Relaxed structures: amorphous SiO2/HfO2 with an oxide layer of 75% Ag and 25% Ge

Each slab has the added oxide between SiO2 below and HfO2 above. Learned potentials melted, quenched and relaxed it. DFT then relaxed only its middle, for up to 12 steps.

A slab (Ag6Ge2Hf24O103Si24), relaxed in r2SCAN:
159
Lattice="10.5 0 0 0 10.5 0 0 0 29" pbc="T T F"
O 3.533 9.895 5.404
O 1.272 0.677 5.493
O 3.287 2.171 5.46
O 9.991 2.781 5.847
O 3.229 7.18 5.753
Si 2.821 0.724 6.007
O 2.45 4.68 5.97
O 5.011 3.895 6.147
O 9.232 0.253 6.196
Si 0.002 1.269 6.254
O 7.404 2.807 6.303
Si 3.462 3.5 6.366
Si 3.416 8.642 6.434
Si 2.376 6.126 6.665
Si 8.826 3.444 6.774
O 0.836 6.633 6.827
O 8.62 5.064 6.873
Si 6.089 3.212 7.151
O 1.993 8.897 7.23
O 7.237 9.408 7.321
O 4.726 8.61 7.367
Si 8.752 9.887 7.495
O 3.221 0.674 7.613
O 6.768 6.92 7.567
O 9.786 8.64 7.668
O 0.48 1.343 7.813
Si 0.744 7.982 7.757
O 5.498 1.942 7.973
O 3.233 3.182 7.966
Si 7.53 5.58 7.989
Si 6.188 8.374 7.985
O 6.457 4.384 8.202
O 3.021 6.167 8.179
O 9.069 2.975 8.316
Si 3.953 1.817 8.515
O 8.807 0.345 8.815
Si 9.789 1.639 8.873
O 1.104 7.621 9.284
O 8.027 5.749 9.557
Si 2.482 6.791 9.571
O 6.129 8.633 9.59
O 3.948 1.743 10.108
O 3.671 7.752 10.083
O 10.451 1.676 10.32
O 2.131 5.644 10.626
Si 4.909 8.542 10.71
O 7.638 3.369 10.761
Si 7.454 4.995 10.9
Ag 8.193 9.294 10.903
O 4.46 9.996 11.138
O 5.89 5.352 11.26
Si 4.599 1.065 11.442
O 6.185 1.374 11.632
Si 10.39 1.264 11.904
Si 7.448 2.315 11.997
O 5.538 7.805 11.985
O 8.756 1.346 12.191
O 8.284 5.42 12.235
Si 2.11 6.081 12.196
O 1.497 7.586 12.243
O 0.481 10.285 12.202
Si 5.245 6.265 12.475
O 0.828 2.352 12.624
O 3.657 6.058 12.641
O 9.157 8.316 12.602
O 3.792 1.483 12.754
O 1.284 5.004 13.019
Ge 0.319 8.678 12.982
O 7.21 3.243 13.316
Si 0.72 3.62 13.639
Si 8.239 4.509 13.601
O 9.644 3.8 13.794
O 5.879 6.089 13.905
Ag 7.746 8.56 14.116
Si 3.876 1.173 14.361
O 4.806 10.329 14.533
O 0.659 8.449 14.679
O 2.445 0.862 15.007
O 8.028 5.289 14.974
O 4.649 2.393 15.101
O 1.368 3.377 15.062
O 9.868 1.144 15.554
O 6.272 8.389 15.698
Hf 6.524 6.359 15.801
Ag 10.019 6.329 16.06
Ag 9.755 9.216 16.14
Ge 5.548 9.95 16.075
Hf 1.183 1.77 16.246
Ag 2.007 7.742 16.252
O 6.731 0.66 16.447
O 5.163 5.251 16.712
Hf 5.055 3.289 16.796
Hf 8.501 1.555 16.942
O 7.973 6.577 17.147
O 2.929 2.865 17.321
O 10.119 2.82 17.409
O 7.103 3.168 17.441
O 4.388 9.925 17.394
O 1.446 0.142 17.711
O 9.044 10.407 17.888
O 2.927 6.897 18.025
O 10.291 6.696 18.405
O 5.008 3.078 18.81
O 6.391 7.882 18.816
Hf 3.037 10.063 18.84
Hf 8.178 6.807 19.052
Hf 2.979 3.239 19.242
Hf 4.8 6.783 19.224
Hf 10.167 3.252 19.329
O 1.271 4.485 19.314
Hf 1.437 6.661 19.346
Hf 10.421 10.16 19.316
O 6.436 5.458 19.434
Ag 6.647 10.053 19.387
Hf 6.859 3.526 19.474
O 1.375 8.792 19.498
O 8.374 2.023 19.608
O 0.621 1.559 19.702
O 3.389 1.311 19.807
O 8.776 4.801 19.809
O 3.644 5.122 19.879
O 3.872 8.491 19.881
O 8.956 8.585 19.88
O 5.016 3.283 21.465
O 10.269 3.278 21.481
O 5.017 6.785 21.461
O 10.268 6.78 21.481
O 5.015 10.286 21.464
O 10.267 10.276 21.478
O 2.491 3.283 21.663
O 7.742 3.286 21.669
O 2.488 6.783 21.658
O 7.745 6.788 21.67
O 2.488 10.28 21.66
O 7.741 10.289 21.671
Hf 3.608 1.532 21.945
Hf 3.607 5.035 21.945
Hf 3.607 8.533 21.943
Hf 8.859 1.536 21.965
Hf 8.86 5.036 21.965
Hf 8.859 8.538 21.964
Hf 6.269 6.787 23.05
Hf 1.028 3.279 23.06
Hf 6.269 3.287 23.052
Hf 1.027 6.781 23.06
Hf 1.026 10.279 23.058
Hf 6.267 10.288 23.053
O 4.978 1.539 23.421
O 10.236 1.53 23.434
O 4.976 5.04 23.419
O 10.232 5.028 23.438
O 4.976 8.537 23.417
O 10.232 8.536 23.437
O 2.178 1.529 23.477
O 7.419 1.539 23.487
O 2.174 5.034 23.477
O 7.416 5.038 23.482
O 2.176 8.527 23.477
O 7.416 8.539 23.483

A slab (Ag6Ge2Hf24O103Si24), relaxed in r2SCAN:
159
Lattice="10.5 0 0 0 10.5 0 0 0 28" pbc="T T F"
O 6.418 1.572 5.077
O 6.151 4.342 5.103
O 4.098 6.416 5.078
O 1.29 6.825 5.122
O 9.166 7.465 5.223
O 8.534 3.008 5.25
O 7.341 9.453 5.384
O 0.769 2.7 5.649
Si 6.956 3.012 5.646
O 4.811 10.078 5.642
O 10.021 4.987 5.712
Si 5.498 5.743 5.71
O 6.619 6.899 5.654
Si 6.309 0.128 5.837
Si 2.75 7.057 5.817
Si 10.364 6.546 5.853
Si 7.791 7.989 5.937
O 2.774 8.665 6.048
O 2.642 0.963 6.107
Si 9.867 3.431 6.058
Si 3.431 10.082 6.471
Si 2.055 2.389 6.605
O 3.116 3.634 6.626
O 5.06 5.32 7.217
O 2.64 6.227 7.211
O 6.863 2.955 7.28
O 6.517 0.387 7.421
O 10.346 6.828 7.464
O 8.091 8.083 7.545
O 9.66 3.035 7.632
Si 3.524 4.917 7.57
O 3.594 10.123 8.077
O 1.585 2.335 8.164
Si 6.589 1.735 8.307
Si 9.029 7.041 8.384
O 8.13 5.674 8.558
Si 0.201 2.816 8.832
O 5.2 2.083 9.046
O 3.408 4.599 9.126
O 7.618 1.307 9.492
O 0.242 4.254 9.59
Si 3.561 9.806 9.673
O 10.269 1.654 9.851
O 5.974 4.621 9.892
O 9.447 7.559 9.882
Si 7.292 5.543 9.964
O 4.782 8.775 9.972
O 2.133 9.361 10.274
Si 4.421 4.639 10.372
O 6.771 7.038 10.352
O 3.783 0.643 10.589
Si 4.807 1.855 10.596
O 8.391 4.814 10.929
Si 7.385 0.672 10.975
Si 10.01 4.573 11.004
Si 5.986 8.316 10.966
O 7.022 9.588 11.079
O 4.161 3.222 11.168
O 4.057 5.889 11.293
O 6.085 1.489 11.542
Si 10.18 1.634 11.475
Si 9.872 7.421 11.472
O 0.13 5.945 11.605
O 8.715 0.981 11.846
Si 1.578 9.671 11.809
O 10.283 3.226 11.869
O 0.357 8.611 11.905
O 0.892 0.688 11.976
O 5.368 7.861 12.414
O 8.721 7.412 12.623
Si 4.803 6.32 12.697
O 2.669 9.502 12.95
O 5.979 5.295 12.971
Ag 4.844 3.213 13.52
O 2.545 3.569 13.709
O 3.651 6.278 13.849
Ag 3.657 0.757 13.904
Ag 8.213 9.085 13.895
O 10.033 2.193 14.079
Ag 10.112 6.679 14.254
Ag 7.568 5.389 14.411
Ge 1.205 2.553 14.476
O 6.547 2.901 14.75
Ge 2.688 5.091 14.868
Ag 3.511 8.544 14.856
O 7.624 0.211 15.18
Hf 8.363 2.143 15.208
O 1.739 1.093 15.29
O 1.539 6.438 15.285
O 1.09 3.965 15.525
O 3.896 4.712 16.134
O 8.079 4.236 16.218
O 5.054 9.167 16.575
O 4.846 1.699 16.699
Hf 6.032 3.563 16.721
Hf 6.335 0.164 16.814
O 9.884 1.946 16.798
O 0.156 9.016 16.87
O 7.313 1.958 16.991
Hf 0.949 0.461 17.136
O 10.058 5.615 17.155
Hf 1.022 7.064 17.224
O 6.079 5.467 17.374
O 2.981 7.477 17.442
Hf 0.753 3.927 17.496
O 1.907 2.281 17.845
Hf 8.161 5.378 18.013
O 7.996 7.391 18.034
O 2.643 10.368 18.016
O 2.029 5.283 18.07
Hf 4.104 5.617 18.136
O 7.806 10.387 18.188
Hf 4.08 8.909 18.324
Hf 3.752 1.75 18.391
Hf 8.678 1.957 18.522
Hf 9.168 8.869 18.451
O 4.617 3.621 18.629
O 7.4 3.61 18.689
O 5.125 0.199 18.852
O 10.287 0.317 18.868
O 10.006 3.54 18.95
O 5.007 7.232 18.967
O 0.106 7.459 18.97
O 3.811 1.945 20.542
O 9.061 1.945 20.545
O 3.811 5.447 20.542
O 9.061 5.446 20.544
O 3.812 8.945 20.542
O 9.061 8.943 20.544
O 1.088 1.942 20.744
O 6.34 1.944 20.74
O 1.089 5.442 20.743
O 6.34 5.443 20.739
O 1.089 8.943 20.741
O 6.339 8.945 20.739
Hf 5.228 0.195 21.026
Hf 10.478 0.19 21.029
Hf 5.228 3.695 21.025
Hf 10.477 3.691 21.03
Hf 5.227 7.194 21.025
Hf 10.476 7.192 21.03
Hf 2.564 1.942 22.129
Hf 7.813 1.943 22.13
Hf 2.564 5.441 22.13
Hf 7.814 5.443 22.13
Hf 2.565 8.941 22.128
Hf 7.812 8.943 22.129
O 3.861 0.194 22.499
O 9.11 0.193 22.502
O 3.859 3.694 22.498
O 9.109 3.695 22.503
O 3.861 7.194 22.501
O 9.11 7.194 22.504
O 1.419 0.191 22.555
O 6.668 0.195 22.552
O 1.419 3.692 22.557
O 6.668 3.695 22.553
O 1.421 7.192 22.554
O 6.669 7.194 22.551

A slab (Ag6Ge2Hf24O103Si24), relaxed in r2SCAN:
159
Lattice="10.5 0 0 0 10.5 0 0 0 29" pbc="T T F"
O 2.559 4.74 5.435
O 4.433 6.752 5.449
O 5.259 4.156 5.505
O 10.474 4.151 5.772
Si 4.066 5.213 5.883
O 2.59 8.597 5.882
O 5.133 9.379 5.945
O 5.955 1.586 5.989
O 7.864 3.404 6.183
O 10.284 9.016 6.16
Si 4.122 8.143 6.288
Si 6.244 3.152 6.369
Si 1.242 4.993 6.387
O 0.971 6.608 6.418
O 7.634 10.082 6.446
Si 6.064 0.06 6.603
Si 1.165 8.214 6.589
Si 9.262 3.897 6.847
Si 8.955 9.348 7.085
O 3.843 5.244 7.482
O 9.126 5.378 7.489
O 8.441 7.936 7.659
O 5.896 3.523 7.915
O 1.379 4.453 7.938
O 4.256 7.725 7.886
O 5.434 0.229 8.103
O 9.848 2.943 8.061
O 1.408 8.662 8.122
O 6.817 6.023 8.263
Si 8.358 6.497 8.339
O 9.446 10.3 8.299
Si 3.867 6.323 8.676
Si 0.545 3.571 9.036
Si 6.134 4.733 8.976
O 7.459 1.016 9.541
O 2.546 6.602 9.489
Si 5.895 0.546 9.621
Si 1.677 7.974 9.564
O 1.533 2.481 9.67
O 4.856 5.491 9.711
Si 8.796 0.119 9.785
O 8.685 6.434 9.908
O 7.102 4.094 10.089
O 0.048 4.642 10.145
O 0.392 7.424 10.328
O 5.034 1.658 10.419
O 2.443 9.037 10.449
O 5.809 9.682 10.465
O 9.837 0.951 10.717
Si 10.058 6.098 10.692
O 8.333 9.348 10.722
Si 1.964 2.289 11.223
O 2.419 0.787 11.549
O 3.273 3.164 11.607
Si 6.921 9.192 11.569
Si 7.246 3.817 11.666
Si 4.647 2.3 11.875
O 8.384 2.708 11.945
Si 2.461 9.703 11.912
Si 9.765 1.89 12.048
O 0.653 2.725 12.074
Ag 4.839 5.874 12.104
O 6.374 7.776 12.121
O 5.797 3.397 12.217
O 9.973 5.995 12.29
O 7.558 5.157 12.483
O 3.692 9.111 12.731
O 1.057 9.428 12.717
O 6.795 10.027 12.972
O 4.566 1.345 13.15
Si 8.882 5.487 13.377
O 9.79 1.109 13.485
Hf 5.299 8.55 13.761
Ge 0.598 10.496 14.012
O 9.278 4.187 14.198
O 4.701 6.685 14.3
Ag 7.217 1.187 14.408
O 8.554 6.736 14.35
O 1.965 0.839 14.656
O 4.178 3.483 14.743
Hf 3.846 1.499 15.018
O 10.207 9.64 15.207
O 4.703 9.911 15.191
O 6.742 8.32 15.459
O 0.98 4.099 15.641
Hf 4.782 5.091 15.591
Si 7.664 6.985 15.676
Hf 9.638 3.078 15.847
O 6.789 5.636 16.028
O 7.718 2.526 16.086
Ag 0.275 6.223 16.245
O 5.215 1.331 16.562
O 3.125 5.513 16.629
Ag 3.003 7.914 16.586
Hf 6.034 9.938 16.77
Ge 2.167 4.046 16.892
O 8.688 7.272 16.896
O 10.49 1.459 16.971
O 2.913 2.402 16.995
Hf 10.033 9.976 17.12
O 5.213 3.982 17.327
O 9.224 4.255 17.306
O 0.824 8.28 17.385
Hf 7.23 4.079 17.692
O 4.916 8.577 17.657
O 8.107 9.633 17.747
Hf 4.758 2.223 18.35
O 1.369 3.965 18.443
O 5.568 0.293 18.736
Hf 1.232 1.964 18.846
O 7.51 5.711 18.809
Hf 8.197 7.497 18.826
O 0.82 10.361 18.813
Ag 8.225 1.093 19.12
O 6.575 2.784 19.139
Hf 1.243 8.541 19.316
O 3.146 1.977 19.642
Hf 4.915 9.144 19.594
Ag 9.773 4.695 19.715
O 10.014 7.613 19.739
O 10.107 2.285 19.828
O 6.55 8.097 19.82
O 3.13 8.165 19.757
O 1.341 0.759 21.461
O 4.839 0.76 21.461
O 8.342 0.76 21.461
O 1.339 6.01 21.459
O 4.841 6.011 21.46
O 8.342 6.01 21.458
O 1.341 3.285 21.653
O 4.841 3.286 21.655
O 8.338 3.286 21.653
O 1.34 8.537 21.651
O 4.84 8.537 21.654
O 8.34 8.536 21.653
Hf 3.09 2.17 21.944
Hf 6.589 2.171 21.944
Hf 10.089 2.171 21.943
Hf 3.09 7.422 21.942
Hf 6.59 7.422 21.942
Hf 10.089 7.421 21.942
Hf 1.341 4.756 23.042
Hf 4.841 4.757 23.043
Hf 8.34 4.757 23.043
Hf 1.34 10.006 23.043
Hf 4.841 10.007 23.044
Hf 8.341 10.006 23.044
O 3.09 0.8 23.419
O 6.59 0.799 23.418
O 10.091 0.801 23.418
O 3.089 6.051 23.416
O 6.592 6.05 23.416
O 10.089 6.051 23.416
O 3.09 3.61 23.469
O 6.59 3.609 23.471
O 10.089 3.61 23.466
O 3.089 8.859 23.468
O 6.591 8.858 23.47
O 10.091 8.858 23.467

A slab (Ag6Ge2Hf24O103Si24), relaxed in r2SCAN:
159
Lattice="10.5 0 0 0 10.5 0 0 0 29" pbc="T T F"
O 8.712 0.802 5.429
O 0.924 1.578 5.543
O 3.571 0.845 5.596
O 3.072 6.178 5.584
O 9.361 3.34 5.671
O 2.744 3.464 5.684
O 6.132 10.405 5.827
O 8.337 8.736 5.87
Si 9.87 1.815 6.008
O 0.664 5.128 5.992
Si 2.43 1.911 6.113
O 8.807 6.131 6.08
O 4.128 8.732 6.054
Si 2.249 4.91 6.233
Si 7.721 10.218 6.172
Si 9.651 4.77 6.414
Si 4.583 10.281 6.354
Si 3.612 7.319 6.641
Si 8.448 7.494 6.91
O 4.711 6.505 7.519
O 9.931 1.533 7.612
O 7.008 7.413 7.604
O 2.51 1.845 7.74
O 2.352 7.602 7.65
O 7.852 10.403 7.785
O 2.392 4.998 7.858
O 4.439 0.126 7.956
O 9.295 4.494 7.987
O 9.434 7.773 8.188
O 7.606 2.42 8.281
O 6.715 4.896 8.369
Si 6.062 6.389 8.379
Si 8.604 1.15 8.466
Si 7.96 3.932 8.739
Si 2.115 6.365 8.689
Si 3.667 1.329 8.758
Ag 0.976 10.062 8.81
O 4.771 2.489 9.134
O 0.628 6.168 9.242
Si 10.056 7.311 9.604
O 3.135 6.424 9.887
O 6.182 7.012 9.899
O 8.964 0.833 9.969
O 2.983 0.621 10.102
O 8.243 3.913 10.313
O 0.336 8.544 10.254
O 8.798 6.621 10.387
O 0.802 1.763 10.748
Si 4.717 3.099 10.757
Si 7.41 7.265 10.94
O 4.734 4.723 10.952
Si 9.873 1.205 11.247
O 7.921 8.82 11.229
O 3.19 2.814 11.301
Si 3.626 5.892 11.344
Si 2.288 1.507 11.353
O 5.807 2.319 11.612
Si 8.916 3.87 11.773
O 10.339 4.621 11.772
Ag 2.049 8.36 11.815
Ag 6.547 0.26 11.874
O 4.112 7.274 11.962
O 9.133 2.296 12.147
O 10.076 10.359 12.052
O 2.359 5.285 12.201
O 7 6.702 12.377
Si 9.047 9.162 12.431
O 2.144 0.944 12.89
O 7.918 4.351 12.921
Si 0.986 4.811 12.918
O 10.056 7.97 12.861
Si 7.216 5.651 13.596
O 8.098 9.761 13.563
O 1.106 3.368 13.652
Ag 6.429 2.288 13.777
Ag 4.465 7.946 13.841
O 0.446 5.878 13.995
O 5.821 5.19 14.231
Ge 1.321 1.766 14.298
Si 0.182 7.461 14.311
O 8.227 6.231 14.694
O 1.642 8.006 14.761
O 0.003 0.827 15.039
O 7.309 1.298 15.439
O 9.677 8.159 15.391
Hf 8.515 10.353 15.468
O 2.068 2.031 15.867
O 3.185 5.199 15.928
O 4.357 8.056 15.858
Hf 5.231 5.334 16.144
Ge 8.235 7.254 16.17
O 7.321 8.859 16.173
Ag 5.199 1.437 16.36
Hf 2.583 7.151 16.366
O 0.911 5.899 16.838
O 6.68 6.572 16.811
O 5.655 3.672 16.955
Hf 0.677 1.09 17.222
Hf 1.953 4.087 17.273
O 9.492 10.466 17.35
O 4.72 10.1 17.54
O 9.093 6.932 17.646
Hf 5.726 8.363 17.596
O 0.195 2.955 17.714
O 4.429 6.566 17.688
O 3.397 3.065 18.053
O 2.076 7.707 18.29
O 1.952 0.267 18.391
Hf 0.199 6.575 18.671
O 7.185 9.119 18.831
O 7.311 2.977 18.869
Hf 5.243 3.183 18.909
O 1.998 5.189 18.992
Hf 3.69 10.292 19.204
Hf 9.146 3.131 19.288
Hf 8.909 9.829 19.27
Hf 3.464 6.475 19.383
O 4.526 8.393 19.603
O 4.838 1.336 19.738
O 9.804 1.258 19.685
O 9.958 4.931 19.682
O 10.172 8.383 19.701
O 4.85 4.94 19.759
O 3.546 3.113 21.392
O 8.8 3.132 21.391
O 3.551 6.603 21.397
O 8.803 6.631 21.39
O 3.545 10.126 21.401
O 8.798 10.12 21.399
O 0.823 3.125 21.593
O 6.075 3.122 21.579
O 0.83 6.625 21.59
O 6.076 6.619 21.581
O 0.824 10.122 21.605
O 6.07 10.123 21.595
Hf 4.954 1.374 21.881
Hf 10.211 1.375 21.884
Hf 4.955 4.869 21.875
Hf 10.21 4.877 21.877
Hf 4.962 8.368 21.879
Hf 10.211 8.372 21.888
Hf 2.295 3.121 22.98
Hf 7.539 3.127 22.971
Hf 2.294 6.616 22.982
Hf 7.544 6.622 22.971
Hf 2.295 10.12 22.989
Hf 7.542 10.124 22.979
O 8.831 1.381 23.345
O 8.831 4.881 23.342
O 3.586 8.364 23.345
O 1.144 1.375 23.414
O 3.585 1.373 23.357
O 6.392 1.38 23.404
O 1.141 4.875 23.409
O 3.584 4.86 23.351
O 6.39 4.873 23.401
O 1.146 8.367 23.419
O 6.395 8.37 23.403
O 8.834 8.373 23.355

A slab (Ag6Ge2Hf24O103Si24), relaxed in r2SCAN:
159
Lattice="10.5 0 0 0 10.5 0 0 0 29" pbc="T T F"
O 4.519 5.859 5.333
O 4.384 8.617 5.434
O 6.736 7.377 5.472
O 4.951 3.143 5.667
O 8.844 5.83 5.81
O 5.227 0.574 5.869
Si 5.155 7.275 5.856
O 8.979 3.137 6.009
O 2.621 10.382 6.121
O 0.638 4.596 6.266
Si 4.517 4.554 6.324
Si 4.161 9.939 6.341
Si 8.043 7.101 6.406
O 8.569 0.456 6.515
Si 9.541 4.578 6.525
O 9.036 8.365 6.468
O 1.422 2.11 6.576
Si 5.426 1.963 6.684
Si 8.461 1.982 7.031
O 3.075 4.313 7.017
Si 1.624 3.633 7.131
Si 1.598 0.597 7.157
O 6.899 2.22 7.25
Si 9.264 9.726 7.305
O 0.322 10.137 7.35
O 5.689 4.797 7.431
O 5.017 7.252 7.482
O 7.51 6.721 7.904
O 4.508 1.939 8.038
O 4.37 9.854 7.98
O 9.303 4.631 8.159
Si 6.006 6.187 8.203
O 9.339 2.092 8.412
O 2.257 0.732 8.636
O 1.1 3.578 8.684
Si 3.866 0.668 8.822
O 8.564 9.489 8.772
Si 10.008 3.449 9.044
O 5.756 6.259 9.777
O 0.039 10.265 10.244
Si 9.198 9.371 10.254
O 4.234 0.668 10.399
O 9.01 3.959 10.388
O 0.312 2.409 10.515
O 9.626 7.926 10.911
O 6.42 4.036 10.991
Si 5.538 5.354 11.056
Si 0.474 1.001 11.196
O 8.064 9.957 11.257
O 3.902 5.161 11.358
Si 7.915 3.562 11.468
Ag 0.936 4.237 11.575
O 1.955 0.748 11.782
O 7.718 1.988 11.778
Si 3.542 0.68 11.861
O 1.485 8.389 12.033
Si 0.055 7.576 12.2
Si 8.368 0.63 12.338
O 9.98 0.817 12.503
O 5.711 6.183 12.503
O 0.313 6.074 12.551
O 3.846 9.685 12.559
O 4.056 1.942 12.763
O 8.179 4.301 12.905
Si 4.141 5.782 12.864
Si 2.722 8.595 13.042
O 3.405 7.132 13.369
O 9.844 8.282 13.631
O 7.763 0.126 13.738
O 1.837 3.138 13.745
Ag 6.394 8.794 13.79
Si 3.41 2.971 13.879
O 4.085 4.523 13.894
O 2.079 9.184 14.426
Si 8.176 4.081 14.503
Ag 0.607 4.8 14.473
Ge 0.38 9.261 14.762
O 8.837 2.671 14.911
O 8.97 5.394 15.148
O 6.684 4.107 15.181
O 3.744 2.318 15.336
O 6.624 7.038 15.347
O 10.262 0.229 15.369
Hf 8.26 0.837 15.625
Hf 8.623 7.344 15.566
O 6.305 1.064 15.739
Ag 0.893 2.292 15.756
Hf 5.652 5.454 16.119
O 0.067 8.106 16.071
Ge 4.711 1.23 16.285
O 7.908 9.266 16.277
O 3.848 4.942 16.66
O 3.968 10.2 16.659
O 8.634 1.651 17.537
O 8.748 7.191 17.588
O 2.034 2.065 17.729
O 4.888 2.244 17.762
Ag 7.634 3.578 17.758
O 2.03 7.451 17.864
O 5.282 7.896 17.913
O 6.352 5.339 17.984
Hf 3.171 3.709 18.067
Hf 0.099 8.363 18.139
Hf 3.443 8.942 18.12
Hf 7.28 8.687 18.152
O 1.426 9.857 18.438
O 1.446 4.633 18.52
O 9.116 9.582 18.876
O 6.66 10.419 18.902
Hf 8.687 1.009 19.389
Hf 1.873 1.073 19.395
Ag 8.808 5.595 19.393
Hf 5.334 6.444 19.426
Hf 5.288 1.252 19.515
O 3.826 5.077 19.465
Hf 2.01 6.208 19.474
O 3.756 10.381 19.45
O 0.245 7.311 19.838
O 0.015 1.797 19.889
O 3.496 2.389 19.95
O 7.012 7.529 19.895
O 3.634 7.61 19.912
O 7.074 2.235 19.984
O 1.837 1.028 21.604
O 5.329 1.026 21.605
O 8.824 1.026 21.606
O 1.833 6.284 21.579
O 5.327 6.279 21.584
O 8.825 6.281 21.58
O 1.833 3.555 21.789
O 5.329 3.552 21.8
O 8.83 3.552 21.795
O 1.836 8.811 21.777
O 5.338 8.809 21.78
O 8.834 8.809 21.778
Hf 0.082 2.44 22.087
Hf 3.581 2.437 22.091
Hf 7.079 2.438 22.093
Hf 0.084 7.694 22.058
Hf 3.585 7.692 22.059
Hf 7.084 7.691 22.062
Hf 1.833 5.033 23.168
Hf 5.329 5.033 23.175
Hf 8.831 5.032 23.17
Hf 1.837 10.27 23.182
Hf 5.336 10.27 23.184
Hf 8.834 10.27 23.183
O 0.08 6.324 23.529
O 3.579 6.324 23.537
O 7.078 6.325 23.538
O 0.083 1.066 23.557
O 3.583 1.064 23.566
O 7.078 1.067 23.567
O 0.083 3.885 23.604
O 3.578 3.882 23.612
O 7.081 3.885 23.61
O 0.085 9.122 23.596
O 3.587 9.12 23.596
O 7.088 9.121 23.601

A slab (Ag6Ge2Hf24O103Si24), relaxed in r2SCAN:
159
Lattice="10.5 0 0 0 10.5 0 0 0 29" pbc="T T F"
O 7.79 6.24 5.404
O 10.41 6.859 5.394
O 4.939 6.402 5.456
O 6.233 4.165 5.629
O 9.533 4.225 5.734
O 2.525 7.428 5.779
O 0.733 9.463 5.766
O 2.498 0.951 5.944
O 7.831 2.153 6.026
Si 6.339 5.727 5.959
Si 9.263 5.832 5.987
O 10.414 1.648 6.051
Si 0.988 7.881 6.115
O 5.089 1.95 6.188
Si 1.001 0.464 6.392
Si 6.422 2.822 6.497
Si 9.294 2.764 6.46
Si 3.802 6.824 6.571
Si 3.625 1.691 6.856
O 2.949 3.075 7.343
O 4.55 7.909 7.536
O 3.467 5.588 7.604
O 6.349 5.993 7.566
O 9.305 6.053 7.611
O 0.857 7.606 7.717
O 0.977 0.293 7.998
O 1.061 4.887 7.954
O 7.126 8.416 8.041
O 3.947 0.714 8.089
O 9.174 3.035 8.084
O 6.599 3.22 8.084
Si 2.572 4.368 8.217
Si 0.24 6.236 8.347
Si 5.906 7.375 8.271
O 9.079 9.995 8.729
O 6.504 0.295 8.834
Si 7.905 3.385 9.061
Si 7.565 9.588 9.06
Si 4.982 0.547 9.272
Si 0.058 10.404 9.274
O 8.01 4.948 9.708
O 2.801 4.056 9.806
O 0.27 6.364 9.927
O 5.672 7.107 9.866
O 10.424 1.267 10.115
O 4.531 9.731 10.078
O 4.765 1.879 10.175
Ag 5.373 4.5 10.207
O 0.648 9.255 10.234
O 7.742 2.504 10.393
O 7.381 9.065 10.581
Si 6.426 7.879 11.131
Si 8.093 5.344 11.31
Si 2.354 3.785 11.391
Si 0.444 6.178 11.522
Si 4.123 9.493 11.624
Si 0.096 1.5 11.701
O 1.282 2.646 11.749
O 7.42 6.766 11.711
O 2.7 8.811 11.683
Si 4.704 1.896 11.805
Si 1.1 9.099 11.844
O 1.75 5.231 11.859
O 9.601 5.349 11.94
O 3.78 3.254 12.07
O 7.194 4.26 12.078
O 0.43 7.635 12.206
O 5.313 8.486 12.153
O 4.024 0.489 12.294
O 6.207 1.812 12.308
O 9.234 2.054 12.337
Si 7.659 2.637 12.287
O 0.611 0.091 12.37
O 7.629 2.807 14.005
O 1.753 8.923 14.026
Ag 8.632 6.058 14.382
Ag 3.005 0.025 14.601
Ag 5.605 2.5 14.949
Ag 1.584 2.505 15.067
O 6.85 6.827 15.315
Ag 5.839 8.814 15.376
O 10.159 1.547 15.476
O 3.628 1.84 15.526
Ge 1.145 8.32 15.515
Hf 8.738 2.956 15.623
O 10.177 7.392 15.557
O 9.993 4.517 15.664
O 2.025 6.969 16.33
O 8.044 1.277 16.817
O 1.246 9.591 16.8
O 7.585 4.043 16.895
Hf 0.139 5.944 16.978
O 4.743 9.921 16.994
O 4.967 4.77 17.09
Hf 6.684 6.123 17.1
O 4.939 7.269 17.161
O 8.944 9.412 17.244
Hf 10.1 0.609 17.279
O 1.763 4.621 17.308
Hf 3.518 1.051 17.433
O 5.399 1.934 17.498
O 1.514 1.498 17.636
Hf 3.407 6.043 17.573
O 8.722 6.21 17.768
Ge 6.886 1.212 18.107
O 9.859 2.535 18.23
O 0.272 7.486 18.53
O 6.873 7.749 18.565
Hf 5.052 8.758 18.595
Hf 1.395 3.269 18.723
Hf 8.539 4.07 18.741
Hf 8.822 8.26 18.728
O 3.381 2.574 18.813
Hf 5.168 3.628 18.763
O 3.218 7.679 18.848
Hf 1.635 8.929 18.784
O 3.339 10.236 19.133
O 6.684 10.297 19.101
O 7.083 2.563 19.202
O 10.431 4.831 19.159
O 6.738 5.063 19.214
O 10.453 10.156 19.214
O 3.554 5.03 19.272
O 1.625 3.794 20.839
O 5.123 3.793 20.839
O 8.624 3.793 20.841
O 1.622 9.044 20.841
O 5.124 9.044 20.843
O 8.624 9.044 20.843
O 1.625 1.069 21.035
O 5.127 1.068 21.035
O 8.624 1.068 21.04
O 1.627 6.319 21.033
O 5.124 6.318 21.036
O 8.625 6.317 21.039
Hf 3.375 5.204 21.324
Hf 6.873 5.205 21.324
Hf 10.376 5.205 21.324
Hf 3.375 10.456 21.324
Hf 6.874 10.454 21.329
Hf 10.375 10.454 21.327
Hf 1.626 2.541 22.422
Hf 5.125 2.539 22.423
Hf 8.625 2.54 22.424
Hf 1.626 7.789 22.423
Hf 5.124 7.789 22.425
Hf 8.626 7.789 22.425
O 3.376 1.393 22.849
O 10.375 1.392 22.85
O 3.374 3.833 22.796
O 6.871 3.832 22.795
O 10.375 3.831 22.794
O 6.873 6.643 22.849
O 10.378 6.64 22.849
O 3.371 9.083 22.794
O 6.874 9.082 22.8
O 10.375 9.079 22.797
O 6.874 1.392 22.854
O 3.375 6.642 22.852
